Relaxed structures from a DFT study of interstitial Se inside the layer in free-standing monolayer GaSe

They can include metastable forms and reference structures, such as a clean host or a free molecule. Learned potentials proposed many of the starting structures, and made any amorphous part.

A slab (Ga72Se73, charge +2), relaxed in r2SCAN+rVV10:
145
Lattice="22.5035 0 0 -11.2517 19.4886 0 0 0 21" pbc="T T F"
Se 0.256 2.309 7.407
Se 18.642 2.077 7.975
Se 9.248 18.346 7.975
Se 3.789 2.2 8.149
Se 7.518 2.167 8.117
Se 11.259 2.159 8.112
Se 15.008 2.158 8.142
Se 1.93 5.421 8.147
Se 5.664 5.43 8.099
Se 9.393 5.414 8.118
Se 13.127 5.411 8.111
Se 16.862 5.401 8.091
Se -3.74 8.635 8.116
Se 0.004 8.651 8.101
Se 3.764 8.668 8.118
Se 7.514 8.668 8.117
Se 11.259 8.661 8.114
Se 15.006 8.655 8.12
Se -5.63 11.903 8.121
Se -1.882 11.892 8.121
Se 1.869 11.895 8.118
Se 5.628 11.912 8.113
Se 9.378 11.904 8.111
Se 13.128 11.908 8.12
Se -0.014 15.145 8.118
Se 3.733 15.137 8.111
Se 11.239 15.143 8.092
Se -7.516 15.173 8.119
Se -3.765 15.153 8.121
Se 7.502 15.159 8.141
Se -5.629 18.407 8.102
Se -1.886 18.4 8.119
Se 1.853 18.393 8.111
Se 5.574 18.371 8.099
Se -1.851 5.407 8.228
Se -9.367 18.424 8.221
Ga -0.106 0.195 8.518
Ga -1.756 3.054 8.517
Ga 1.854 3.231 9.238
Ga 7.507 0.002 9.282
Ga 3.83 0.05 9.296
Ga 5.693 3.294 9.288
Ga 9.397 3.252 9.282
Ga 13.113 3.254 9.282
Ga 16.866 3.269 9.278
Ga 0.092 6.534 9.295
Ga 3.829 6.523 9.288
Ga 7.534 6.511 9.283
Ga 11.259 6.501 9.282
Ga 14.981 6.496 9.28
Ga 18.674 6.496 9.292
Ga -1.869 9.733 9.283
Ga 1.883 9.74 9.282
Ga 9.388 9.74 9.282
Ga 13.126 9.739 9.282
Ga 16.878 9.737 9.281
Ga 5.644 9.752 9.282
Ga -3.754 12.986 9.283
Ga -0.006 12.982 9.282
Ga 3.745 12.977 9.281
Ga 7.503 12.97 9.282
Ga 11.246 12.967 9.28
Ga 15 12.988 9.281
Ga -5.628 16.243 9.283
Ga -1.883 16.233 9.282
Ga 1.86 16.226 9.279
Ga 5.591 16.213 9.28
Ga 9.393 16.212 9.277
Ga 13.091 16.17 9.292
Ga 7.435 19.446 9.266
Ga -0.012 19.484 9.281
Ga 3.714 19.464 9.28
Se 21.379 1.509 10.499
Ga 3.831 0.05 11.709
Ga 7.507 0.002 11.718
Ga 5.693 3.294 11.715
Ga 9.397 3.252 11.716
Ga 13.113 3.254 11.712
Ga 16.866 3.269 11.719
Ga 0.092 6.535 11.708
Ga 3.829 6.523 11.715
Ga 7.534 6.511 11.717
Ga 11.259 6.501 11.715
Ga 14.981 6.496 11.717
Ga 18.674 6.496 11.708
Ga -1.869 9.734 11.716
Ga 1.884 9.741 11.718
Ga 9.388 9.741 11.715
Ga 13.126 9.739 11.715
Ga 16.878 9.737 11.717
Ga 5.644 9.753 11.716
Ga -3.754 12.986 11.715
Ga -0.005 12.982 11.714
Ga 3.745 12.977 11.713
Ga 7.503 12.97 11.712
Ga 11.246 12.967 11.717
Ga 15 12.988 11.717
Ga -5.627 16.243 11.716
Ga -1.883 16.233 11.714
Ga 1.86 16.226 11.714
Ga 5.591 16.213 11.709
Ga 9.393 16.213 11.719
Ga 13.092 16.169 11.709
Ga 7.436 19.446 11.721
Ga -0.011 19.484 11.713
Ga 3.714 19.464 11.709
Ga 1.854 3.231 11.764
Ga -0.103 0.192 12.487
Ga -1.758 3.058 12.487
Se -1.852 5.41 12.775
Se -9.364 18.421 12.785
Se 3.789 2.2 12.854
Se 7.52 2.166 12.883
Se 11.26 2.158 12.883
Se 15.008 2.156 12.852
Se 1.93 5.421 12.856
Se 5.665 5.431 12.903
Se 9.394 5.414 12.881
Se 13.127 5.41 12.885
Se 16.861 5.401 12.906
Se -3.741 8.635 12.882
Se 0.004 8.653 12.9
Se 3.765 8.669 12.883
Se 7.515 8.669 12.882
Se 11.259 8.661 12.883
Se 15.006 8.655 12.877
Se -5.629 11.903 12.877
Se -1.882 11.893 12.876
Se 1.87 11.897 12.878
Se 5.628 11.913 12.883
Se 9.378 11.905 12.884
Se 13.127 11.908 12.877
Se -0.012 15.146 12.877
Se 3.734 15.138 12.881
Se 11.237 15.142 12.905
Se -7.515 15.172 12.881
Se -3.763 15.153 12.877
Se 7.5 15.16 12.852
Se -5.626 18.406 12.899
Se -1.884 18.4 12.878
Se 1.855 18.394 12.881
Se 5.576 18.372 12.888
Se 18.642 2.074 13.019
Se 9.247 18.348 13.018
Se 0.254 2.308 13.593

A slab (Ga72Se73), relaxed in r2SCAN+rVV10:
145
Lattice="22.5035 0 0 -11.2517 19.4886 0 0 0 21" pbc="T T F"
Se 9.205 18.308 7.659
Se 0.034 2.359 7.77
Se -9.198 18.337 7.769
Se 7.514 2.175 8.111
Se 11.263 2.167 8.127
Se 15.018 2.16 8.111
Se 5.64 5.421 8.111
Se 9.388 5.421 8.124
Se 13.136 5.414 8.123
Se 16.887 5.401 8.108
Se -3.748 8.656 8.12
Se 0 8.662 8.109
Se 3.753 8.664 8.117
Se 7.508 8.671 8.128
Se 11.257 8.67 8.126
Se 15.006 8.663 8.129
Se -5.63 11.915 8.121
Se -1.881 11.907 8.126
Se 1.869 11.903 8.124
Se 5.623 11.91 8.124
Se 9.378 11.925 8.115
Se 13.122 11.923 8.111
Se 3.73 15.146 8.113
Se -3.751 15.158 8.11
Se -0.01 15.157 8.124
Se 7.482 15.152 8.13
Se -1.875 18.407 8.118
Se 1.873 18.404 8.122
Se 5.609 18.391 8.13
Se 18.794 2.125 8.209
Se 3.757 2.169 8.177
Se -1.873 5.396 8.156
Se 1.891 5.412 8.164
Se -7.516 15.17 8.16
Se 11.236 15.21 8.212
Se -5.624 18.421 8.169
Ga 0.019 0.014 8.31
Ga 7.523 0.019 9.287
Ga -1.773 3.185 9.269
Ga 1.823 3.211 9.265
Ga 13.147 3.246 9.28
Ga 16.882 3.243 9.285
Ga 5.66 3.268 9.286
Ga 9.388 3.254 9.281
Ga -0.001 6.51 9.284
Ga 3.779 6.508 9.286
Ga 7.513 6.504 9.282
Ga 11.264 6.503 9.283
Ga 15.016 6.49 9.28
Ga 18.746 6.491 9.283
Ga -5.62 9.748 9.281
Ga -1.874 9.739 9.28
Ga 1.873 9.739 9.281
Ga 5.625 9.749 9.283
Ga 9.384 9.762 9.283
Ga 13.129 9.759 9.282
Ga -3.755 12.997 9.281
Ga -0.005 12.991 9.282
Ga 3.744 12.99 9.282
Ga 7.5 12.997 9.285
Ga 11.249 12.995 9.289
Ga 14.994 12.99 9.286
Ga -5.615 16.231 9.287
Ga -1.883 16.241 9.282
Ga 1.869 16.237 9.281
Ga 5.601 16.224 9.281
Ga -9.382 16.36 9.271
Ga 9.33 16.374 9.261
Ga 7.592 19.38 9.257
Ga -7.569 19.46 9.266
Ga 0.002 19.485 9.282
Ga 3.752 19.486 9.283
Se 10.659 19.159 10.502
Ga 7.523 0.019 11.71
Ga -1.773 3.183 11.724
Ga 1.822 3.211 11.731
Ga 13.147 3.245 11.713
Ga 16.883 3.242 11.707
Ga 5.66 3.268 11.71
Ga 9.388 3.254 11.715
Ga -0.001 6.511 11.708
Ga 3.778 6.508 11.71
Ga 7.513 6.504 11.716
Ga 11.264 6.503 11.713
Ga 15.017 6.49 11.714
Ga 18.746 6.491 11.708
Ga -5.62 9.748 11.713
Ga -1.874 9.739 11.713
Ga 1.873 9.739 11.714
Ga 5.625 9.749 11.715
Ga 9.384 9.762 11.716
Ga 13.129 9.759 11.716
Ga -3.755 12.997 11.715
Ga -0.005 12.99 11.713
Ga 3.744 12.989 11.714
Ga 7.499 12.996 11.713
Ga 11.249 12.995 11.711
Ga 14.994 12.989 11.712
Ga -5.615 16.231 11.71
Ga -1.883 16.241 11.715
Ga 1.869 16.237 11.713
Ga 5.601 16.224 11.713
Ga -9.383 16.361 11.728
Ga 9.329 16.374 11.741
Ga 7.593 19.379 11.734
Ga -7.57 19.46 11.731
Ga 0.002 19.485 11.714
Ga 3.752 19.486 11.71
Ga 0.017 0.014 12.694
Se 18.794 2.123 12.783
Se 3.756 2.169 12.82
Se -1.873 5.396 12.835
Se 1.89 5.413 12.83
Se -7.516 15.169 12.838
Se 11.236 15.21 12.788
Se -5.624 18.421 12.828
Se 7.514 2.175 12.886
Se 11.264 2.167 12.868
Se 15.018 2.16 12.88
Se 5.639 5.42 12.886
Se 9.389 5.42 12.873
Se 13.137 5.414 12.871
Se 16.888 5.401 12.883
Se -3.748 8.655 12.873
Se 0 8.662 12.884
Se 3.752 8.663 12.879
Se 7.508 8.671 12.87
Se 11.257 8.669 12.872
Se 15.006 8.662 12.866
Se -5.629 11.914 12.875
Se -1.881 11.906 12.87
Se 1.869 11.903 12.872
Se 5.623 11.91 12.874
Se 9.378 11.924 12.885
Se 13.122 11.923 12.887
Se 3.73 15.146 12.882
Se -3.751 15.158 12.887
Se -0.009 15.156 12.872
Se 7.48 15.151 12.867
Se -1.875 18.407 12.879
Se 1.874 18.404 12.872
Se 5.609 18.391 12.863
Se 0.033 2.361 13.227
Se -9.197 18.337 13.231
Se 9.201 18.308 13.341

A slab (Ga72Se73, charge +2), relaxed in HSE06:
145
Lattice="22.6561 0 0 -11.328 19.6207 0 0 0 21" pbc="T T F"
Se 0.254 2.328 7.404
Se 18.774 2.092 7.985
Se 9.312 18.472 7.956
Se 3.811 2.219 8.143
Se 7.568 2.186 8.113
Se 11.334 2.177 8.11
Se 15.109 2.175 8.134
Se 16.975 5.442 8.088
Se 1.941 5.463 8.138
Se 5.701 5.471 8.097
Se 9.456 5.455 8.112
Se 13.216 5.45 8.109
Se -3.768 8.696 8.116
Se 0.004 8.714 8.102
Se 3.79 8.732 8.113
Se 7.564 8.731 8.113
Se 11.335 8.724 8.111
Se 15.106 8.718 8.115
Se -5.67 11.988 8.118
Se -1.896 11.978 8.118
Se 1.882 11.982 8.116
Se 5.665 11.997 8.11
Se 9.44 11.989 8.108
Se 13.215 11.993 8.115
Se 3.759 15.246 8.109
Se 11.312 15.249 8.094
Se -7.571 15.281 8.118
Se -3.792 15.26 8.118
Se -0.014 15.253 8.116
Se 7.551 15.265 8.137
Se -5.671 18.538 8.104
Se -1.9 18.53 8.116
Se 1.868 18.523 8.11
Se 5.619 18.504 8.104
Se -1.863 5.447 8.212
Se -9.437 18.556 8.202
Ga -0.113 0.195 8.499
Ga -1.769 3.084 8.483
Ga 1.871 3.263 9.228
Ga 7.557 0.007 9.272
Ga 11.316 -0.001 9.272
Ga 3.845 0.055 9.284
Ga 5.73 3.319 9.277
Ga 9.459 3.279 9.272
Ga 13.202 3.279 9.272
Ga 16.971 3.297 9.268
Ga 11.333 6.549 9.272
Ga 15.08 6.547 9.269
Ga 18.803 6.541 9.281
Ga 0.092 6.579 9.284
Ga 3.852 6.573 9.277
Ga 7.585 6.559 9.272
Ga -1.884 9.805 9.273
Ga 1.898 9.813 9.272
Ga 5.683 9.822 9.272
Ga 9.45 9.81 9.272
Ga 13.213 9.809 9.272
Ga 16.988 9.808 9.271
Ga -3.781 13.078 9.273
Ga -0.007 13.075 9.273
Ga 3.771 13.071 9.272
Ga 7.553 13.062 9.273
Ga 11.322 13.056 9.27
Ga 15.098 13.08 9.271
Ga -1.898 16.348 9.273
Ga 1.872 16.341 9.271
Ga 5.63 16.328 9.273
Ga 9.452 16.327 9.266
Ga 13.177 16.291 9.281
Ga -5.668 16.357 9.274
Ga 3.741 19.601 9.273
Ga 7.503 19.573 9.261
Se 21.556 1.498 10.499
Ga 7.557 0.007 11.733
Ga 11.316 -0.001 11.729
Ga 3.845 0.055 11.722
Ga 5.73 3.319 11.729
Ga 9.459 3.279 11.731
Ga 13.202 3.279 11.728
Ga 16.972 3.296 11.732
Ga 11.333 6.549 11.73
Ga 15.081 6.546 11.732
Ga 18.804 6.54 11.722
Ga 0.091 6.578 11.721
Ga 3.852 6.573 11.729
Ga 7.585 6.559 11.732
Ga -1.884 9.805 11.731
Ga 1.898 9.812 11.733
Ga 5.683 9.822 11.731
Ga 9.45 9.81 11.73
Ga 13.213 9.809 11.73
Ga 16.988 9.808 11.731
Ga -3.781 13.078 11.73
Ga -0.007 13.074 11.73
Ga 3.77 13.07 11.729
Ga 7.553 13.062 11.728
Ga 11.322 13.055 11.731
Ga 15.099 13.08 11.732
Ga -1.898 16.348 11.73
Ga 1.872 16.341 11.73
Ga 5.63 16.327 11.726
Ga 9.452 16.327 11.735
Ga 13.178 16.292 11.723
Ga -5.668 16.357 11.731
Ga 3.741 19.601 11.726
Ga 7.504 19.572 11.737
Ga 1.872 3.262 11.778
Ga -0.111 0.194 12.497
Ga -1.768 3.083 12.513
Se -1.863 5.447 12.793
Se -9.436 18.555 12.804
Se 3.811 2.219 12.864
Se 7.569 2.186 12.892
Se 11.335 2.177 12.891
Se 15.11 2.175 12.865
Se 13.216 5.45 12.892
Se 16.975 5.441 12.912
Se 1.941 5.462 12.866
Se 5.702 5.471 12.908
Se 9.456 5.455 12.89
Se -3.768 8.696 12.886
Se 0.004 8.714 12.903
Se 3.79 8.732 12.892
Se 7.565 8.731 12.89
Se 11.335 8.723 12.891
Se 15.106 8.718 12.886
Se -5.67 11.988 12.886
Se -1.896 11.978 12.885
Se 1.882 11.982 12.887
Se 5.666 11.997 12.891
Se 9.44 11.989 12.893
Se 13.215 11.992 12.887
Se 3.759 15.246 12.891
Se 11.312 15.249 12.907
Se -7.571 15.28 12.886
Se -3.791 15.26 12.886
Se -0.014 15.253 12.886
Se 7.551 15.265 12.863
Se -5.671 18.538 12.901
Se -1.899 18.53 12.887
Se 1.868 18.523 12.89
Se 5.62 18.504 12.894
Se 18.775 2.092 13.013
Se 9.313 18.472 13.044
Se 0.253 2.325 13.596

A slab (Ga72Se73, charge +1, net moment 1 μB), relaxed in HSE06:
145
Lattice="22.6561 0 0 -11.328 19.6207 0 0 0 21" pbc="T T F"
Se -9.235 18.461 7.621
Se 9.246 18.465 7.737
Se -0.008 2.297 7.91
Se 7.56 2.186 8.102
Se 11.327 2.183 8.118
Se 15.094 2.187 8.104
Se -1.892 5.435 8.141
Se 1.89 5.43 8.138
Se 5.666 5.445 8.109
Se 9.441 5.456 8.115
Se 13.212 5.457 8.115
Se 16.984 5.454 8.109
Se -3.775 8.716 8.115
Se 0.001 8.711 8.11
Se 3.775 8.712 8.115
Se 7.553 8.725 8.12
Se 11.326 8.728 8.117
Se 15.101 8.728 8.12
Se -5.656 11.99 8.11
Se -1.884 11.982 8.119
Se 1.89 11.983 8.118
Se 5.664 11.991 8.118
Se 9.44 12.003 8.104
Se 13.212 11.998 8.097
Se -3.748 15.25 8.093
Se 0.006 15.258 8.118
Se 3.767 15.257 8.106
Se 7.54 15.26 8.128
Se -5.649 18.54 8.147
Se -1.881 18.531 8.114
Se 1.888 18.531 8.111
Se 3.775 2.156 8.172
Se 18.867 2.178 8.151
Se -7.529 15.265 8.232
Se 5.661 18.539 8.163
Se 11.304 15.314 8.259
Ga 11.33 19.555 8.318
Ga -9.439 16.515 9.152
Ga -7.631 19.555 9.242
Ga 7.58 0.021 9.274
Ga 11.334 0.002 9.27
Ga 15.08 0.018 9.275
Ga 1.864 3.238 9.266
Ga 20.774 3.244 9.264
Ga 5.692 3.277 9.274
Ga 9.443 3.278 9.27
Ga 13.211 3.278 9.27
Ga 16.957 3.285 9.273
Ga 0.002 6.543 9.274
Ga 3.788 6.537 9.272
Ga 7.553 6.541 9.27
Ga 11.326 6.545 9.271
Ga 15.097 6.543 9.27
Ga 18.864 6.54 9.272
Ga -5.66 9.806 9.27
Ga -1.883 9.801 9.271
Ga 1.888 9.802 9.271
Ga 5.66 9.809 9.271
Ga 9.439 9.818 9.27
Ga 13.211 9.813 9.269
Ga 11.326 13.043 9.278
Ga 15.106 13.028 9.275
Ga -3.764 13.079 9.27
Ga 0.006 13.076 9.271
Ga 3.774 13.08 9.27
Ga 7.549 13.077 9.274
Ga 5.64 16.335 9.274
Ga -5.578 16.364 9.276
Ga -1.873 16.351 9.27
Ga 1.891 16.353 9.271
Ga 9.369 16.489 9.258
Ga 7.605 19.599 9.25
Se 11.694 18.756 10.5
Ga 7.581 0.021 11.725
Ga 11.334 0.002 11.728
Ga 15.08 0.018 11.724
Ga 1.864 3.238 11.733
Ga 20.774 3.244 11.734
Ga 5.692 3.277 11.724
Ga 9.443 3.277 11.729
Ga 13.211 3.278 11.729
Ga 16.957 3.285 11.725
Ga 0.002 6.543 11.725
Ga 3.788 6.537 11.726
Ga 7.553 6.541 11.729
Ga 11.326 6.545 11.727
Ga 15.097 6.543 11.728
Ga 18.864 6.54 11.726
Ga -5.66 9.806 11.729
Ga -1.883 9.801 11.728
Ga 1.888 9.802 11.728
Ga 5.66 9.809 11.728
Ga 9.439 9.817 11.729
Ga 13.211 9.813 11.73
Ga 11.327 13.043 11.722
Ga 15.106 13.028 11.724
Ga -3.764 13.079 11.728
Ga 0.006 13.076 11.727
Ga 3.774 13.08 11.729
Ga 7.549 13.077 11.726
Ga 5.64 16.335 11.725
Ga -5.578 16.364 11.723
Ga -1.874 16.351 11.729
Ga 1.891 16.353 11.728
Ga 9.37 16.488 11.743
Ga 7.605 19.599 11.749
Ga -9.441 16.518 11.847
Ga -7.63 19.555 11.758
Se 11.304 15.314 12.741
Ga 11.33 19.555 12.682
Se 3.775 2.156 12.827
Se 18.867 2.178 12.848
Se -7.531 15.266 12.766
Se 5.661 18.539 12.836
Se 7.56 2.186 12.896
Se 11.327 2.183 12.88
Se 15.094 2.187 12.895
Se -1.892 5.435 12.858
Se 1.89 5.43 12.86
Se 5.666 5.445 12.889
Se 9.441 5.456 12.883
Se 13.212 5.457 12.884
Se 16.984 5.454 12.89
Se -3.775 8.716 12.884
Se 0.001 8.711 12.889
Se 3.775 8.712 12.884
Se 7.553 8.724 12.879
Se 11.326 8.727 12.882
Se 15.102 8.728 12.879
Se -5.655 11.991 12.889
Se -1.884 11.982 12.879
Se 1.89 11.983 12.881
Se 5.664 11.99 12.882
Se 9.44 12.003 12.896
Se 13.212 11.998 12.903
Se -3.749 15.25 12.905
Se 0.006 15.258 12.881
Se 3.766 15.257 12.893
Se 7.54 15.26 12.871
Se -5.648 18.54 12.851
Se -1.881 18.531 12.884
Se 1.888 18.531 12.888
Se -0.008 2.297 13.089
Se 9.245 18.465 13.262
Se -9.235 18.462 13.379

A slab (Ga72Se73, charge -1, net moment 1 μB), relaxed in r2SCAN+rVV10:
145
Lattice="22.5035 0 0 -11.2517 19.4886 0 0 0 21" pbc="T T F"
Se 9.249 18.331 7.686
Se 0.024 2.301 7.761
Se -9.246 18.357 7.765
Se 7.506 2.175 7.969
Se 11.263 2.168 7.977
Se 15.024 2.163 7.975
Se -1.873 5.385 8.041
Se 1.887 5.4 8.04
Se 5.637 5.412 7.968
Se 9.389 5.42 7.972
Se 13.137 5.414 7.977
Se 16.889 5.393 7.979
Se -3.75 8.654 7.973
Se -0.003 8.652 7.973
Se 3.749 8.661 7.959
Se 7.51 8.67 7.976
Se 11.258 8.67 7.978
Se 15.004 8.663 7.987
Se -5.632 11.915 7.975
Se -1.885 11.905 7.978
Se 1.868 11.902 7.973
Se 5.621 11.91 7.964
Se 9.386 11.93 7.976
Se 13.116 11.93 7.982
Se 3.737 15.15 7.972
Se -7.525 15.173 8.046
Se -3.761 15.16 7.976
Se -0.011 15.156 7.974
Se 7.493 15.158 8.022
Se -5.632 18.421 8.044
Se -1.876 18.404 7.962
Se 1.873 18.401 7.964
Se 5.621 18.397 8.02
Se 18.798 2.119 8.112
Se 3.745 2.161 8.065
Se 11.235 15.22 8.115
Ga 0.008 0.004 8.514
Ga 7.525 0.016 9.144
Ga 13.149 3.243 9.134
Ga 9.384 3.252 9.13
Ga 3.777 6.508 9.141
Ga 7.509 6.5 9.129
Ga 11.263 6.503 9.133
Ga 15.019 6.487 9.138
Ga -5.619 9.748 9.135
Ga -1.876 9.735 9.135
Ga 1.873 9.735 9.13
Ga 5.621 9.749 9.124
Ga 9.384 9.766 9.134
Ga 13.128 9.762 9.139
Ga -3.759 12.995 9.137
Ga -0.006 12.989 9.13
Ga 3.746 12.989 9.13
Ga 7.496 12.987 9.144
Ga -1.885 16.243 9.133
Ga 1.87 16.238 9.131
Ga 0.002 19.481 9.125
Ga 3.744 19.486 9.144
Ga -1.783 3.19 9.202
Ga 1.824 3.211 9.188
Ga 16.889 3.236 9.17
Ga 5.647 3.26 9.157
Ga -0.001 6.5 9.164
Ga 18.745 6.492 9.151
Ga 11.247 13.008 9.172
Ga 14.995 12.987 9.156
Ga -5.623 16.237 9.169
Ga 5.604 16.227 9.164
Ga -9.38 16.348 9.208
Ga 9.33 16.363 9.204
Ga 7.582 19.385 9.2
Ga -7.558 19.463 9.191
Se 10.717 19.184 10.723
Ga 7.541 0.01 11.566
Ga -1.752 3.191 11.649
Ga 1.802 3.226 11.643
Ga 13.15 3.243 11.566
Ga 16.9 3.227 11.593
Ga 5.641 3.257 11.582
Ga 9.384 3.253 11.563
Ga 0 6.505 11.59
Ga 3.78 6.525 11.563
Ga 7.51 6.5 11.562
Ga 11.263 6.502 11.563
Ga 15.019 6.485 11.571
Ga 18.746 6.504 11.575
Ga -5.617 9.749 11.566
Ga -1.876 9.738 11.568
Ga 1.873 9.737 11.563
Ga 5.618 9.749 11.555
Ga 9.384 9.766 11.567
Ga 13.127 9.763 11.572
Ga -7.497 12.981 11.58
Ga -3.756 12.994 11.571
Ga -0.006 12.988 11.56
Ga 3.742 12.986 11.563
Ga 7.48 12.977 11.568
Ga 11.245 13.021 11.596
Ga -5.618 16.235 11.595
Ga -1.882 16.241 11.566
Ga 1.866 16.236 11.564
Ga 5.598 16.224 11.596
Ga -7.556 19.435 11.645
Ga 0.001 19.479 11.556
Ga 3.728 19.477 11.568
Ga -9.363 16.376 11.655
Ga 9.31 16.395 11.667
Ga 7.605 19.352 11.663
Se 18.795 2.121 12.691
Se 3.758 2.17 12.711
Se 7.521 2.174 12.736
Se 11.261 2.164 12.71
Se 15.006 2.156 12.74
Se -1.894 5.436 12.716
Se 5.643 5.426 12.735
Se 9.389 5.421 12.719
Se 13.132 5.413 12.722
Se 16.884 5.405 12.745
Se 1.919 5.457 12.704
Se -3.754 8.67 12.733
Se 0 8.675 12.738
Se 3.758 8.678 12.729
Se 7.504 8.67 12.709
Se 11.255 8.665 12.722
Se 15.005 8.662 12.716
Se -5.619 11.9 12.735
Se -1.879 11.906 12.72
Se 1.865 11.902 12.716
Se 5.607 11.891 12.726
Se 9.37 11.916 12.741
Se 13.123 11.917 12.748
Se -7.49 15.129 12.722
Se -3.738 15.15 12.742
Se 3.712 15.135 12.736
Se 7.449 15.097 12.733
Se -0.011 15.152 12.717
Se 11.235 15.214 12.696
Se -5.566 18.421 12.709
Se -1.857 18.404 12.731
Se 1.851 18.399 12.727
Se 5.549 18.391 12.732
Ga 11.234 19.479 13.088
Se 0.04 2.526 13.155
Se -9.046 18.262 13.158
Se 8.972 18.173 13.314

A slab (Ga72Se73, charge -1, net moment 1 μB), relaxed in r2SCAN+rVV10:
145
Lattice="22.5035 0 0 -11.2517 19.4886 0 0 0 21" pbc="T T F"
Se 9.019 18.198 7.682
Se 0.076 2.397 7.814
Se -9.135 18.355 7.812
Se 3.845 2.219 8.148
Se 1.936 5.499 8.147
Se -5.519 18.414 8.148
Se 15.012 2.149 8.172
Se 18.792 2.105 8.223
Se 7.562 2.182 8.157
Se 11.28 2.166 8.192
Se -1.866 5.393 8.181
Se 9.406 5.43 8.184
Se 13.142 5.414 8.182
Se 16.889 5.395 8.154
Se 5.67 5.457 8.158
Se -3.75 8.655 8.161
Se -0.004 8.668 8.157
Se 3.764 8.683 8.17
Se 7.517 8.685 8.192
Se 11.261 8.674 8.182
Se 15.006 8.663 8.178
Se -5.63 11.912 8.161
Se -1.886 11.902 8.172
Se 1.855 11.896 8.181
Se 5.597 11.881 8.176
Se 9.367 11.925 8.171
Se 13.117 11.927 8.153
Se -3.745 15.149 8.157
Se -0.021 15.146 8.181
Se 3.695 15.125 8.172
Se 7.416 15.068 8.168
Se -7.513 15.175 8.18
Se 11.219 15.222 8.222
Se -1.849 18.405 8.17
Se 1.837 18.394 8.177
Se 5.506 18.377 8.17
Ga 0.975 0.562 9.135
Ga 1.893 3.287 9.238
Ga 9.25 16.391 9.214
Ga 7.57 19.303 9.213
Ga -7.456 19.481 9.236
Ga 7.556 0.017 9.33
Ga -1.758 3.154 9.27
Ga 13.164 3.245 9.342
Ga 16.909 3.217 9.315
Ga 5.704 3.293 9.308
Ga 9.415 3.262 9.34
Ga 0.014 6.498 9.305
Ga 3.792 6.533 9.33
Ga 7.533 6.521 9.34
Ga 11.278 6.511 9.342
Ga 15.029 6.487 9.328
Ga 18.76 6.48 9.313
Ga -5.618 9.748 9.323
Ga -1.879 9.736 9.325
Ga 1.87 9.733 9.332
Ga 9.393 9.777 9.341
Ga 13.133 9.771 9.328
Ga -7.511 13.005 9.313
Ga -3.758 12.992 9.325
Ga -0.015 12.983 9.337
Ga 3.733 12.976 9.341
Ga 7.463 12.967 9.344
Ga 11.241 13.035 9.314
Ga -5.616 16.249 9.304
Ga -1.887 16.24 9.332
Ga 1.852 16.232 9.341
Ga 5.583 16.214 9.31
Ga -9.398 16.388 9.268
Ga 3.71 19.467 9.346
Ga 5.623 9.749 9.351
Ga 0.003 19.483 9.351
Se 10.555 19.076 10.354
Ga -1.785 3.168 11.718
Ga 1.847 3.21 11.693
Ga 16.894 3.227 11.738
Ga 5.673 3.275 11.732
Ga 0.01 6.487 11.733
Ga 18.755 6.479 11.74
Ga 11.242 13.016 11.737
Ga 14.99 13.002 11.739
Ga 5.585 16.216 11.745
Ga -5.628 16.252 11.732
Ga 9.283 16.341 11.704
Ga -9.4 16.359 11.716
Ga 7.544 19.359 11.703
Ga -7.547 19.482 11.691
Ga 7.516 0.015 11.755
Ga 13.157 3.244 11.774
Ga 9.4 3.258 11.772
Ga 3.771 6.501 11.755
Ga 7.522 6.511 11.772
Ga 11.274 6.509 11.772
Ga 15.026 6.488 11.761
Ga -5.619 9.748 11.755
Ga -1.879 9.731 11.757
Ga 1.868 9.728 11.765
Ga 5.62 9.744 11.781
Ga 9.389 9.772 11.773
Ga 13.132 9.769 11.761
Ga -3.763 12.994 11.757
Ga -0.016 12.982 11.768
Ga 3.735 12.977 11.774
Ga 7.479 12.974 11.768
Ga -1.893 16.241 11.765
Ga 1.855 16.234 11.774
Ga -0.003 19.482 11.781
Ga 3.724 19.478 11.769
Ga 11.179 19.446 12.545
Se 18.796 2.1 12.802
Se 3.766 2.173 12.813
Se 11.217 15.228 12.799
Se 7.518 2.177 12.924
Se 11.27 2.169 12.931
Se 15.025 2.159 12.934
Se -1.867 5.375 12.854
Se 1.891 5.399 12.872
Se 5.645 5.421 12.924
Se 9.397 5.425 12.931
Se 13.146 5.418 12.927
Se 16.897 5.392 12.918
Se -3.751 8.646 12.912
Se -0.008 8.643 12.917
Se 3.745 8.653 12.935
Se 7.514 8.675 12.931
Se 11.265 8.676 12.926
Se 15.009 8.665 12.909
Se -5.639 11.916 12.912
Se -1.894 11.898 12.919
Se 1.854 11.891 12.926
Se 5.605 11.896 12.948
Se 9.383 11.932 12.934
Se 13.119 11.937 12.917
Se -0.026 15.148 12.926
Se 3.715 15.137 12.932
Se 7.459 15.133 12.901
Se -7.53 15.183 12.853
Se -3.771 15.159 12.917
Se -5.63 18.426 12.87
Se -1.885 18.404 12.935
Se 1.853 18.393 12.949
Se 5.585 18.381 12.901
Se 0.047 2.306 13.142
Se -9.231 18.375 13.143
Se 9.156 18.279 13.318
